Relaxed point defects in Ge2NaLi3CdTeSe6 (Cc)

Each is one defect in a periodic cell, named by the atoms that it adds and removes. Nearby atoms may have rearranged, and its site needn't be the most stable one. Unless it was free, the lattice is the bulk crystal's, which may come from another functional.

Te in place of one Na atom (Cd4Ge8Li12Na3Se24Te5, charge -3), loosely relaxed in r2SCAN+rVV10:
56
Lattice="-9.382 3.5057 0.1663 1.1663 0 -11.0111 0 -14.0228 0" pbc="T T T"
Se -4.88 -11.498 -10.595
Se -4.797 -4.412 -10.563
Se -0.746 -12.809 -10.469
Ge -4.287 -2.145 -10.248
Ge -4.221 -9.281 -10.139
Se -0.728 -5.545 -9.923
Cd -0.362 -1.286 -9.689
Cd -0.374 -8.16 -9.511
Te -6.437 -1.082 -9.185
Te -6.234 -7.978 -9
Se -2.679 -1.793 -8.565
Se -2.488 -9.431 -8.543
Li -5.867 1.593 -8.462
Li -5.84 -5.199 -8.421
Na -1.932 -12.173 -8.012
Se -7.985 2.541 -7.474
Se -8.018 -4.505 -7.249
Te -2.549 -5.374 -6.985
Se -4.848 -6.691 -6.743
Li -7.006 -9.304 -6.61
Li -7.039 -2.255 -6.576
Se -4.264 1.128 -6.621
Li -3.237 -8.54 -6.34
Li -3.528 -1.266 -6.262
Se 0.274 -11.508 -6.247
Se 0.264 -4.438 -6.234
Ge -8.744 1.313 -5.582
Ge -8.698 -5.774 -5.349
Se -5.159 -9.524 -4.895
Se -1.336 -1.215 -4.936
Ge -4.768 -4.717 -4.754
Se -5.264 -2.244 -4.847
Ge -4.827 -11.819 -4.653
Se -1.348 -8.498 -4.671
Cd -1.283 -5.801 -4.328
Cd -0.844 -12.724 -4.186
Te -7.021 1.213 -3.593
Te -6.998 -5.734 -3.418
Se -3.188 -12.24 -3.007
Li -6.327 -8.395 -2.87
Li -6.611 -1.546 -2.899
Se -3.269 -5.094 -2.774
Na -2.941 -2.295 -2.761
Na -2.78 -9.463 -2.444
Se -8.515 -9.32 -2.031
Se -8.812 -2.389 -1.973
Se -4.904 -0.997 -1.162
Li -7.958 2.434 -1.212
Li -7.96 -4.558 -1.099
Se -4.707 -8.031 -0.961
Se -0.619 -2.484 -0.827
Li -4.112 1.315 -0.677
Se -0.556 -9.462 -0.611
Li -3.935 -5.668 -0.413
Ge -0.122 -4.73 -0.222
Ge -9.262 -8.239 0.013

Te in place of one Na atom (Cd4Ge8Li12Na3Se24Te5, charge +2, atomic moments summing to 0.6 μB), loosely relaxed in r2SCAN+rVV10:
56
Lattice="-9.382 3.5057 0.1663 1.1663 0 -11.0111 0 -14.0228 0" pbc="T T T"
Se -4.915 -4.635 -10.593
Se -0.691 -5.804 -10.51
Se -4.517 -11.333 -10.338
Ge -4.319 -9.002 -10.223
Ge -4.336 -2.417 -10.173
Se -0.792 -12.85 -10.126
Cd -0.256 -8.36 -9.633
Cd -0.315 -1.378 -9.505
Te -6.503 -8.137 -9.067
Te -6.333 -1.153 -9.022
Se -2.696 -8.407 -8.503
Se -2.588 -2.588 -8.454
Li -6.003 -5.45 -8.443
Li -5.779 1.612 -8.388
Te -2.395 -5.336 -8.257
Na -2.284 -11.394 -8.098
Se -8.07 -4.528 -7.363
Se -7.955 2.353 -7.351
Li -7.289 -2.289 -6.585
Se -4.122 1.024 -6.645
Li -7.241 -9.387 -6.526
Se -4.428 -5.952 -6.508
Se 0.033 -11.459 -6.268
Se -0.015 -4.488 -6.246
Li -3.379 -1.363 -6.214
Li -3.42 -8.32 -6.04
Ge 0.562 -9.252 -5.652
Ge 0.579 -2.273 -5.635
Se -5.352 -2.339 -4.979
Se -5.256 -9.62 -4.934
Se -1.306 -1.202 -4.815
Ge -4.823 -11.93 -4.72
Se -1.312 -8.253 -4.658
Ge -4.865 -4.569 -4.617
Cd -0.911 -12.676 -4.134
Cd -0.937 -5.684 -4.064
Te -6.936 -5.871 -3.649
Te -6.979 1.086 -3.593
Se -3.266 -12.355 -2.986
Se -3.194 -4.828 -2.996
Li -6.488 -8.64 -2.898
Li -6.315 -1.545 -2.761
Na -2.985 -9.534 -2.627
Na -2.609 -2.061 -2.467
Se -8.55 -2.349 -1.874
Se -8.657 -9.458 -1.829
Se -4.849 -7.957 -1.152
Li -8.041 -4.74 -1.24
Li -7.604 2.391 -1.018
Se -4.729 -1.097 -0.868
Se -0.709 -9.637 -0.765
Li -4.095 -5.614 -0.798
Se -0.356 -2.423 -0.644
Li -3.983 1.331 -0.593
Ge -0.099 -11.823 -0.115
Ge -9.244 -1.144 0.02

Te in place of one Na atom (Cd4Ge8Li12Na3Se24Te5, charge -4, atomic moments summing to 0.6 μB), loosely relaxed in r2SCAN+rVV10:
56
Lattice="-9.382 3.5057 0.1663 1.1663 0 -11.0111 0 -14.0228 0" pbc="T T T"
Se -4.872 -11.488 -10.574
Se -0.852 -12.731 -10.543
Se -4.8 -4.438 -10.523
Ge -4.258 -2.174 -10.217
Ge -4.231 -9.276 -10.109
Se -0.723 -5.519 -9.909
Cd -0.396 -1.199 -9.798
Cd -0.399 -8.141 -9.498
Te -6.415 -1.065 -9.182
Te -6.241 -7.944 -8.988
Se -2.491 -9.445 -8.517
Se -2.648 -1.818 -8.549
Li -5.9 1.636 -8.467
Li -5.84 -5.186 -8.385
Na -1.979 -12.242 -8.012
Se -8.018 2.636 -7.687
Se -8.026 -4.523 -7.253
Te -2.492 -5.415 -6.96
Se -4.865 -6.734 -6.776
Li -7.006 -9.321 -6.658
Li -7.103 -2.26 -6.57
Se -4.344 1.137 -6.594
Se 0.268 -11.518 -6.272
Li -3.248 -8.553 -6.303
Li -3.518 -1.225 -6.258
Se 0.221 -4.463 -6.188
Ge -8.617 1.356 -5.614
Ge -8.702 -5.799 -5.351
Se -1.329 -1.23 -4.986
Se -5.203 -9.539 -4.877
Se -5.259 -2.292 -4.889
Ge -4.724 -4.753 -4.79
Se -1.34 -8.511 -4.651
Ge -4.891 -11.846 -4.582
Cd -1.211 -5.813 -4.264
Cd -0.853 -12.788 -4.229
Te -6.985 -5.73 -3.433
Te -6.943 1.174 -3.345
Se -3.155 -12.198 -3.019
Li -6.341 -8.396 -2.857
Li -6.555 -1.558 -2.901
Se -3.251 -5.096 -2.772
Na -2.887 -2.297 -2.832
Na -2.788 -9.451 -2.423
Se -8.545 -9.286 -2.042
Se -8.759 -2.395 -1.943
Li -7.959 2.5 -1.165
Li -7.942 -4.576 -1.088
Se -4.831 -1.091 -1.147
Se -4.715 -8.025 -0.938
Se -0.612 -2.478 -0.88
Li -4.197 1.3 -0.787
Se -0.563 -9.419 -0.601
Li -3.933 -5.662 -0.409
Ge -0.106 -4.705 -0.215
Ge -9.307 -8.224 0.013

Te in place of one Li atom (Cd4Ge8Li11Na4Se24Te5, charge +1), loosely relaxed in r2SCAN+rVV10:
56
Lattice="-9.382 3.5057 0.1663 1.1663 0 -11.0111 0 -14.0228 0" pbc="T T T"
Ge -8.17 -1.311 -10.838
Se -4.822 -11.403 -10.522
Se -4.276 -4.362 -10.392
Se -0.752 -12.946 -10.251
Ge -4.36 -9.123 -10.269
Se -0.742 -5.702 -10.106
Ge -4.14 -2.005 -10.133
Cd -0.155 -1.445 -9.637
Cd -0.517 -8.266 -9.445
Te -6.484 -7.858 -9.281
Te -6.341 -1.177 -8.968
Se -2.863 -8.872 -8.458
Se -2.528 -1.656 -8.466
Li -5.769 1.557 -8.403
Li -5.674 -5.162 -8.305
Na -2.186 -11.627 -8.135
Na -2.178 -4.44 -7.967
Se -8.001 -4.67 -7.423
Se -7.924 2.331 -7.371
Li -7.159 -9.361 -6.692
Se -4.107 -5.964 -6.556
Se -4.155 1.091 -6.586
Li -7.174 -2.452 -6.527
Se 0.115 -11.586 -6.332
Se 0.159 -4.555 -6.283
Li -3.563 -8.383 -6.13
Li -3.393 -1.241 -6.137
Ge -8.729 -5.875 -5.548
Ge -8.745 1.184 -5.476
Se -5.219 -2.488 -4.96
Se -5.386 -9.575 -4.888
Se -1.331 -8.457 -4.84
Se -1.273 -1.315 -4.776
Ge -4.867 -11.866 -4.676
Ge -4.812 -4.786 -4.693
Cd -1.165 -5.89 -4.485
Cd -0.95 -12.739 -4.23
Te -6.995 -5.759 -3.604
Te -6.972 1.014 -3.574
Se -3.238 -12.24 -3.009
Se -3.132 -5.029 -3.019
Li -6.505 -8.425 -2.872
Na -3.112 -9.423 -2.845
Li -6.447 -1.804 -2.845
Na -2.818 -2.222 -2.539
Se -8.67 -9.317 -1.938
Se -8.614 -2.739 -1.635
Li -7.837 2.399 -1.213
Se -4.795 -7.983 -1.122
Se -4.908 -0.907 -1.093
Se -0.44 -2.657 -0.793
Se -1.162 -9.639 -0.7
Li -3.789 -5.764 -0.741
Li -4.039 1.413 -0.628
Ge -0.185 -11.763 -0.216
Te -8.034 -4.873 -0.194

Te in place of one Li atom (Cd4Ge8Li11Na4Se24Te5, charge +3), relaxed in r2SCAN+rVV10:
56
Lattice="-9.382 3.5057 0.1663 1.1663 0 -11.0111 0 -14.0228 0" pbc="T T T"
Ge 0.984 -11.573 -10.951
Se -4.615 -4.46 -10.526
Se -4.921 -11.673 -10.42
Se -0.8 -5.731 -10.282
Ge -4.537 -9.419 -10.204
Ge -4.234 -2.155 -10.222
Se -0.844 -12.667 -10.064
Cd -0.364 -8.233 -9.67
Cd -0.433 -1.274 -9.587
Te -6.394 -7.966 -9.113
Te -6.431 -1.205 -9.109
Se -2.737 -8.95 -8.758
Li -5.741 -5.236 -8.464
Se -2.744 -1.773 -8.426
Li -5.856 1.406 -8.246
Na -2.122 -4.508 -8.078
Na -2.035 -11.585 -7.762
Se -8.001 -4.817 -7.453
Se -8.024 2.391 -7.412
Li -7.024 -9.429 -6.823
Se -4.172 -5.935 -6.702
Li -7.212 -2.509 -6.658
Se -4.133 1.063 -6.458
Li -3.076 -8.107 -6.418
Se 0.193 -4.494 -6.259
Li -3.61 -1.401 -6.09
Se 0.361 -11.753 -5.889
Ge 0.56 -2.24 -5.689
Ge -8.748 -5.908 -5.527
Se -4.966 -9.412 -5.24
Se -1.17 -8.281 -4.821
Se -5.441 -2.723 -4.788
Ge -4.612 -4.904 -4.728
Se -1.425 -1.419 -4.745
Ge -4.795 -11.747 -4.633
Cd -1.224 -12.927 -4.058
Cd -0.694 -5.685 -4.128
Te -7.055 1.485 -3.571
Te -6.916 -5.807 -3.544
Te -6.794 -8.709 -3.2
Se -3.102 -5.44 -3.036
Se -3.286 -11.924 -2.848
Li -6.411 -1.296 -2.756
Na -2.738 -9.166 -2.678
Na -2.921 -2.602 -2.531
Se -8.513 -2.313 -1.833
Se -8.944 -9.447 -1.612
Se -5.077 -8.261 -1.254
Se -4.673 -0.982 -1.053
Li -7.851 -4.541 -0.865
Li -8.005 2.3 -0.947
Se -0.565 -9.426 -0.774
Li -4.026 -5.697 -0.72
Se -0.676 -2.511 -0.717
Li -4.063 1.366 -0.532
Ge -0.046 -4.699 -0.132

Te in place of one Li atom (Cd4Ge8Li11Na4Se24Te5, charge -1), loosely relaxed in r2SCAN+rVV10:
56
Lattice="-9.382 3.5057 0.1663 1.1663 0 -11.0111 0 -14.0228 0" pbc="T T T"
Se -4.617 -11.487 -10.485
Se -4.673 -4.537 -10.467
Se -0.754 -5.661 -10.289
Se -0.712 -12.766 -10.186
Ge -4.192 -9.176 -10.206
Ge -4.276 -2.232 -10.232
Cd -0.438 -8.262 -9.613
Cd -0.214 -1.288 -9.58
Te -6.394 -8.166 -9.113
Te -6.396 -1.147 -9.133
Se -2.623 -1.795 -8.591
Se -2.71 -8.73 -8.431
Li -5.748 -5.525 -8.359
Li -5.759 1.545 -8.438
Na -2.133 -4.53 -8.143
Na -2.129 -11.463 -7.963
Se -7.937 -4.65 -7.493
Se -7.91 2.254 -7.346
Li -7.102 -9.442 -6.559
Se -4.052 -5.779 -6.551
Li -7.205 -2.385 -6.642
Se -4.172 1.164 -6.547
Se 0.023 -4.646 -6.258
Li -3.267 -1.155 -6.263
Se 0.232 -11.519 -6.225
Ge -8.762 -5.726 -5.551
Ge -8.716 1.041 -5.466
Te -4.942 -8.235 -5.307
Se -1.453 -8.394 -5.075
Se -5.158 -2.288 -5.108
Se -1.185 -1.269 -4.826
Ge -4.733 -4.546 -4.726
Ge -4.93 1.786 -4.466
Se -6.196 -10.267 -4.216
Cd -1.064 -5.94 -4.169
Cd -0.75 -12.747 -4.116
Te -7.015 -5.34 -3.61
Te -7.04 0.533 -3.492
Se -3.161 -4.845 -2.984
Se -3.126 -12.311 -2.946
Li -6.445 -2.138 -2.932
Na -2.908 -9.438 -2.818
Li -6.429 -7.984 -2.84
Na -2.666 -2.079 -2.553
Se -8.723 -2.492 -1.85
Se -8.48 -9.25 -1.849
Li -7.598 2.403 -1.28
Se -4.937 -1.106 -1.175
Se -4.678 -8.051 -1.101
Li -7.923 -4.675 -0.874
Se -0.657 -9.506 -0.754
Li -3.982 -5.685 -0.747
Se -0.396 -2.408 -0.742
Li -3.97 1.197 -0.613
Ge -0.016 -4.677 -0.192
Ge -0.018 -11.69 -0.125

Te in place of one Li atom (Cd4Ge8Li11Na4Se24Te5, charge +2, atomic moments summing to 0.6 μB), loosely relaxed in r2SCAN+rVV10:
56
Lattice="-9.382 3.5057 0.1663 1.1663 0 -11.0111 0 -14.0228 0" pbc="T T T"
Ge 0.965 -11.622 -10.91
Se -4.87 -11.669 -10.476
Se -4.688 -4.491 -10.537
Se -0.833 -5.716 -10.302
Ge -4.491 -9.421 -10.184
Ge -4.272 -2.193 -10.23
Se -0.88 -12.685 -10.004
Cd -0.371 -8.202 -9.595
Cd -0.389 -1.277 -9.583
Te -6.406 -8.033 -9.077
Te -6.456 -1.218 -9.114
Se -2.754 -8.906 -8.678
Li -5.819 -5.285 -8.467
Se -2.705 -1.872 -8.493
Li -5.836 1.404 -8.313
Na -2.208 -4.609 -8.06
Na -1.976 -11.488 -7.702
Se -8.017 -4.703 -7.398
Se -7.981 2.362 -7.401
Li -7.089 -9.424 -6.737
Se -4.304 -5.904 -6.641
Li -7.181 -2.422 -6.584
Se -4.083 1.071 -6.561
Li -3.23 -8.079 -6.36
Se 0.12 -4.526 -6.286
Li -3.377 -1.302 -6.167
Se 0.33 -11.647 -5.954
Ge -8.753 -5.822 -5.467
Ge -8.772 1.204 -5.52
Se -5.007 -9.523 -5.196
Se -5.235 -2.468 -4.933
Se -1.28 -8.275 -4.84
Ge -4.766 -11.869 -4.664
Ge -4.764 -4.748 -4.717
Se -1.306 -1.363 -4.72
Cd -0.83 -5.697 -4.151
Cd -1.053 -12.853 -4.036
Te -6.963 1.204 -3.616
Te -7.007 -5.55 -3.522
Te -6.619 -8.905 -3.071
Se -3.199 -5.302 -3.051
Se -3.239 -12.015 -2.887
Li -6.42 -1.532 -2.864
Na -2.704 -9.245 -2.628
Na -2.887 -2.497 -2.566
Se -8.605 -2.338 -1.862
Se -8.911 -9.466 -1.558
Se -4.99 -8.206 -1.175
Se -4.785 -1.018 -1.088
Li -7.914 2.254 -1.091
Li -7.908 -4.552 -0.916
Li -4.044 -5.623 -0.751
Se -0.591 -9.452 -0.685
Se -0.632 -2.487 -0.724
Li -4.019 1.292 -0.566
Ge -0.069 -4.694 -0.152

Te in place of one Cd atom (Cd3Ge8Li12Na4Se24Te5, charge +2), loosely relaxed in r2SCAN+rVV10:
56
Lattice="-9.382 3.5057 0.1663 1.1663 0 -11.0111 0 -14.0228 0" pbc="T T T"
Se -4.765 -11.46 -10.459
Se -4.59 -4.478 -10.431
Ge -4.4 -9.164 -10.313
Se -0.768 -12.616 -10.223
Se -0.625 -6.093 -10.182
Ge -4.163 -2.178 -10.167
Te -0.255 -8.557 -9.482
Cd -0.349 -1.177 -9.513
Te -6.468 -8.049 -9.148
Te -6.32 -1.086 -9.08
Se -2.8 -8.632 -8.541
Li -5.793 -5.362 -8.394
Se -2.632 -1.85 -8.411
Li -5.856 1.649 -8.341
Na -2.406 -11.579 -8.054
Na -2.318 -4.66 -8.067
Se -7.995 2.468 -7.341
Se -7.916 -4.483 -7.226
Li -7.213 -9.285 -6.587
Se -4.286 -6.026 -6.558
Se -4.281 0.956 -6.56
Li -7.143 -2.107 -6.517
Se 0.021 -11.456 -6.334
Se 0.039 -4.459 -6.305
Li -3.458 -1.362 -6.092
Li -3.39 -8.287 -6.024
Ge 0.563 -2.249 -5.658
Ge 0.588 -9.315 -5.562
Se -5.263 -9.569 -5.003
Se -5.299 -2.603 -4.875
Ge -4.876 -11.864 -4.682
Se -1.262 -8.209 -4.718
Se -1.332 -1.257 -4.741
Ge -4.845 -4.888 -4.63
Cd -0.965 -12.707 -4.207
Cd -0.873 -5.62 -4.145
Te -7.034 1.135 -3.569
Te -6.961 -6.026 -3.549
Se -3.247 -12.189 -3.001
Se -3.196 -5.243 -2.972
Li -6.469 -8.768 -2.928
Li -6.374 -1.525 -2.819
Na -2.936 -9.39 -2.721
Na -2.906 -2.426 -2.653
Se -8.686 -9.463 -1.886
Se -8.549 -2.419 -1.883
Se -4.869 -8.035 -1.166
Li -7.612 -4.653 -1.136
Se -4.727 -1.001 -1.035
Li -8.005 2.236 -1.019
Se -0.482 -9.446 -0.937
Li -4.032 1.374 -0.651
Li -3.988 -5.774 -0.649
Se -0.789 -2.729 -0.581
Ge -0.038 -11.713 -0.222
Ge -9.234 -1.323 0.05

Te in place of one Cd atom (Cd3Ge8Li12Na4Se24Te5, charge +1, atomic moments summing to 0.6 μB), loosely relaxed in r2SCAN+rVV10:
56
Lattice="-9.382 3.5057 0.1663 1.1663 0 -11.0111 0 -14.0228 0" pbc="T T T"
Se -4.696 -4.52 -10.44
Se -4.689 -11.404 -10.345
Se -0.674 -5.942 -10.342
Se -0.782 -12.653 -10.204
Ge -4.337 -9.088 -10.181
Ge -4.219 -2.234 -10.158
Te 0.218 -8.298 -9.77
Cd -0.369 -1.197 -9.542
Te -6.516 -8.023 -9.134
Te -6.365 -1.136 -9.059
Se -2.716 -8.483 -8.556
Se -2.616 -2.027 -8.446
Li -5.832 -5.353 -8.326
Li -5.821 1.585 -8.318
Na -2.304 -11.354 -8.082
Na -2.288 -4.85 -8.077
Se -7.99 2.412 -7.359
Se -7.947 -4.527 -7.122
Li -7.247 -9.317 -6.594
Se -4.138 1.036 -6.587
Se -4.299 -6.038 -6.508
Li -7.164 -2.205 -6.485
Se 0.041 -4.509 -6.278
Se 0.018 -11.472 -6.22
Li -3.453 -1.341 -6.17
Li -3.42 -8.353 -6.105
Ge 0.562 -2.287 -5.669
Ge 0.552 -9.304 -5.482
Se -5.291 -9.577 -4.982
Se -5.275 -2.546 -4.881
Se -1.343 -1.295 -4.777
Ge -4.857 -11.872 -4.7
Se -1.348 -8.232 -4.681
Ge -4.864 -4.843 -4.619
Cd -0.982 -12.76 -4.145
Cd -0.914 -5.664 -4.118
Te -7.006 1.098 -3.604
Te -6.963 -5.975 -3.489
Se -3.278 -12.205 -2.971
Li -6.547 -8.746 -2.931
Se -3.21 -5.133 -2.948
Li -6.378 -1.556 -2.827
Na -3.065 -9.388 -2.708
Na -2.867 -2.333 -2.594
Se -8.689 -9.587 -1.867
Se -8.555 -2.398 -1.879
Se -0.537 -9.627 -1.181
Se -4.962 -8.043 -1.148
Li -7.75 -4.681 -1.108
Se -4.791 -1.002 -1.002
Li -7.782 2.23 -0.985
Li -4.106 -5.788 -0.707
Se -0.61 -2.558 -0.655
Li -4.049 1.37 -0.605
Ge -0.05 -11.778 -0.242
Ge -9.269 -1.224 0.013

Te in place of one Ge atom (Cd4Ge7Li12Na4Se24Te5, charge +2), loosely relaxed in r2SCAN+rVV10:
56
Lattice="-9.382 3.5057 0.1663 1.1663 0 -11.0111 0 -14.0228 0" pbc="T T T"
Se -4.49 -11.37 -10.539
Se -0.701 -12.817 -10.349
Ge -4.185 -9.052 -10.31
Se -0.766 -5.867 -10.326
Se -4.946 -4.261 -10.209
Ge -4.23 -2.037 -9.866
Cd -0.214 -8.454 -9.587
Cd -0.189 -1.258 -9.58
Te -6.391 -8.182 -9.151
Se -2.639 -8.617 -8.556
Se -2.398 -2.04 -8.416
Te -5.954 -0.533 -8.377
Li -5.714 2.338 -8.388
Na -2.227 -11.496 -8.33
Li -5.842 -5.528 -8.182
Na -2.36 -4.853 -8.15
Se -7.997 -4.58 -7.321
Se -8.004 2.424 -7.279
Se -4.243 0.775 -6.802
Li -7.29 -9.287 -6.554
Li -7.232 -2.314 -6.453
Se -4.203 -6.035 -6.384
Se -0.037 -4.56 -6.355
Se -0.02 -11.462 -6.345
Li -3.396 -8.42 -6.152
Li -3.336 -1.59 -6.128
Ge 0.499 -2.379 -5.674
Ge 0.547 -9.276 -5.629
Se -5.269 -9.759 -5.081
Se -5.316 -2.526 -4.852
Ge -4.99 1.966 -4.768
Se -1.368 -8.34 -4.681
Se -1.305 -1.313 -4.685
Ge -4.892 -4.81 -4.551
Cd -1.252 -5.709 -4.337
Cd -0.803 -12.759 -4.213
Te -7.049 0.913 -3.634
Te -7.041 -5.953 -3.548
Se -3.269 -12.467 -3.211
Li -6.376 -8.651 -2.952
Se -3.266 -4.955 -2.853
Li -6.49 -1.782 -2.765
Na -2.924 -9.607 -2.598
Na -3.07 -2.095 -2.519
Se -8.799 -2.522 -2.071
Se -8.558 -9.475 -1.925
Se -4.764 -7.889 -1.196
Li -7.833 -4.689 -1.068
Li -7.615 2.306 -1.119
Se -5.148 -0.908 -0.857
Se -0.564 -9.576 -0.796
Se -0.476 -2.442 -0.804
Li -3.937 1.276 -0.763
Li -4.229 -5.504 -0.576
Ge -9.347 -8.273 -0.055
Te -9.212 -1.276 0.082

Te in place of one Ge atom (Cd4Ge7Li12Na4Se24Te5, charge +1, atomic moments summing to 0.6 μB), relaxed in r2SCAN+rVV10:
56
Lattice="-9.382 3.5057 0.1663 1.1663 0 -11.0111 0 -14.0228 0" pbc="T T T"
Se -4.577 -11.418 -10.504
Se -0.729 -12.782 -10.259
Se -0.752 -5.855 -10.339
Se -4.845 -4.392 -10.33
Ge -4.233 -9.109 -10.247
Ge -4.287 -2.127 -9.977
Cd -0.267 -8.446 -9.576
Cd -0.256 -1.261 -9.545
Te -6.41 -8.165 -9.106
Te -6.115 -0.848 -8.571
Se -2.663 -8.702 -8.511
Se -2.506 -1.995 -8.442
Li -5.743 1.924 -8.385
Li -5.828 -5.504 -8.267
Na -2.249 -11.54 -8.162
Na -2.296 -4.786 -8.14
Se -7.993 -4.618 -7.346
Se -7.978 2.411 -7.312
Se -4.2 1.026 -6.619
Li -7.215 -9.342 -6.538
Se -4.198 -5.999 -6.458
Li -7.229 -2.361 -6.483
Se 0.046 -11.53 -6.294
Se 0.021 -4.526 -6.35
Li -3.508 -8.404 -6.157
Li -3.373 -1.339 -6.178
Ge 0.549 -9.317 -5.658
Ge 0.563 -2.34 -5.657
Se -5.304 -9.61 -4.9
Se -5.266 -2.495 -4.917
Se -1.398 -8.371 -4.787
Ge -4.868 -11.903 -4.67
Se -1.301 -1.305 -4.723
Ge -4.866 -4.779 -4.616
Cd -1.189 -5.756 -4.38
Cd -0.876 -12.755 -4.158
Te -7.023 -5.901 -3.583
Te -6.992 1.001 -3.603
Se -3.223 -12.281 -3.017
Li -6.429 -8.584 -2.857
Se -3.241 -5.012 -2.924
Li -6.49 -1.716 -2.87
Na -2.891 -9.46 -2.568
Na -3.011 -2.163 -2.564
Se -8.751 -2.6 -2.201
Se -8.593 -9.448 -1.874
Se -4.794 -7.921 -1.113
Li -7.813 -4.71 -1.094
Li -7.668 2.328 -1.129
Se -5.08 -0.981 -0.944
Se -0.549 -9.558 -0.764
Se -0.523 -2.406 -0.789
Li -3.975 1.252 -0.668
Li -4.154 -5.548 -0.635
Ge 0.002 -11.768 -0.164
Te -9.205 -1.284 -0.03

Na in place of one Se atom (Cd4Ge8Li12Na5Se23Te4, charge +1), loosely relaxed in r2SCAN+rVV10:
56
Lattice="-9.382 3.5057 0.1663 1.1663 0 -11.0111 0 -14.0228 0" pbc="T T T"
Cd -1.123 -8.496 -10.613
Se -4.842 -11.669 -10.494
Se -0.763 -12.785 -10.356
Se -4.689 -4.559 -10.291
Ge -4.337 -9.42 -10.135
Ge -4.284 -2.244 -10.104
Se -0.742 -5.898 -10.005
Cd -0.352 -1.282 -9.569
Te -6.437 -8.166 -9.148
Te -6.496 -1.292 -8.996
Se -2.612 -9.213 -8.539
Se -2.679 -1.805 -8.422
Li -5.896 1.467 -8.384
Li -5.897 -5.494 -8.265
Na -2.356 -4.589 -7.953
Na -2.14 -12.007 -7.939
Na 0.644 -6.784 -7.58
Se -8.003 2.42 -7.36
Li -7.196 -9.344 -6.582
Se -4.307 -6.018 -6.48
Se -4.383 0.872 -6.489
Li -3.325 -8.312 -6.307
Se 0.132 -11.536 -6.19
Se 0.089 -4.394 -6.135
Li -3.413 -1.435 -6.043
Li -6.566 -0.751 -5.958
Ge -8.334 -5.793 -5.825
Ge 0.536 -2.144 -5.603
Se -1.012 -8.078 -5.324
Se -5.175 -9.533 -5.036
Se -5.245 -2.626 -4.798
Se -1.341 -1.167 -4.673
Ge -4.829 -11.814 -4.634
Ge -4.883 -4.946 -4.506
Cd -0.901 -5.768 -4.075
Cd -0.84 -12.627 -4.037
Te -6.996 1.131 -3.554
Te -7.011 -5.944 -3.452
Na -2.644 -9.218 -3.137
Se -3.203 -12.055 -2.95
Li -6.312 -8.598 -2.942
Se -3.187 -5.281 -2.879
Li -6.514 -1.711 -2.777
Na -2.922 -2.437 -2.598
Se -8.479 -9.495 -1.87
Se -8.697 -2.514 -1.75
Li -7.958 2.206 -1.062
Se -0.442 -9.615 -1.009
Se -4.662 -8.25 -1.01
Li -7.706 -4.71 -0.984
Se -4.888 -1.115 -1.016
Se -0.674 -2.618 -0.67
Li -4.079 1.258 -0.692
Li -4.032 -5.763 -0.533
Ge -0.009 -11.806 -0.234
Ge -0.091 -4.809 -0.062

Na in place of one Se atom (Cd4Ge8Li12Na5Se23Te4, charge +3), loosely relaxed in r2SCAN+rVV10:
56
Lattice="-9.382 3.5057 0.1663 1.1663 0 -11.0111 0 -14.0228 0" pbc="T T T"
Se -4.635 -11.568 -10.426
Se -0.818 -12.764 -10.165
Ge -4.254 -9.29 -10.114
Se -0.696 -5.711 -10.146
Ge -4.167 -1.479 -10.028
Cd -0.201 -1.249 -9.551
Cd -0.319 -8.285 -9.462
Te -6.475 -8.306 -9.102
Te -6.473 -1.333 -9.032
Se -2.692 -8.751 -8.439
Se -2.592 -1.812 -8.432
Li -5.836 1.499 -8.375
Na -2.288 -11.534 -8.023
Na -2.066 -4.565 -7.954
Li -6.123 -6.028 -7.676
Se -7.907 2.422 -7.351
Se -8.009 -4.549 -7.259
Se -4.2 1.019 -6.601
Se -4.049 -5.824 -6.481
Li -7.194 -9.378 -6.443
Se 0.066 -11.49 -6.297
Se 0.199 -4.498 -6.267
Li -7.128 -2.373 -6.347
Li -3.469 -1.285 -6.089
Li -3.383 -8.226 -6.049
Ge 0.585 -9.315 -5.609
Ge -8.731 1.24 -5.499
Se -5.184 -9.547 -4.923
Se -5.248 -2.426 -4.773
Se -1.291 -1.293 -4.85
Ge -4.828 -11.865 -4.71
Se -1.247 -8.225 -4.597
Ge -4.761 -4.696 -4.588
Cd -0.923 -12.765 -4.229
Cd -0.904 -5.522 -4.133
Te -6.872 -6.012 -3.63
Te -6.994 1.224 -3.562
Se -3.217 -12.332 -3.035
Li -6.484 -8.798 -2.917
Se -3.135 -4.904 -2.893
Li -6.531 -1.43 -2.859
Na -2.984 -9.558 -2.652
Li 0.253 -8.244 -2.585
Na -2.678 -2.122 -2.533
Se -8.703 -9.423 -1.869
Se -8.579 -2.371 -1.846
Se -4.948 -8.12 -1.068
Se -4.824 -0.923 -1.1
Li -7.736 2.392 -1.051
Li -3.276 -6.39 -0.975
Se -0.449 -2.458 -0.684
Li -3.932 1.444 -0.686
Se -0.564 -9.523 -0.595
Na -6.965 -6.11 -0.398
Ge -0.026 -4.698 -0.172
Ge -0.129 -11.814 -0.149
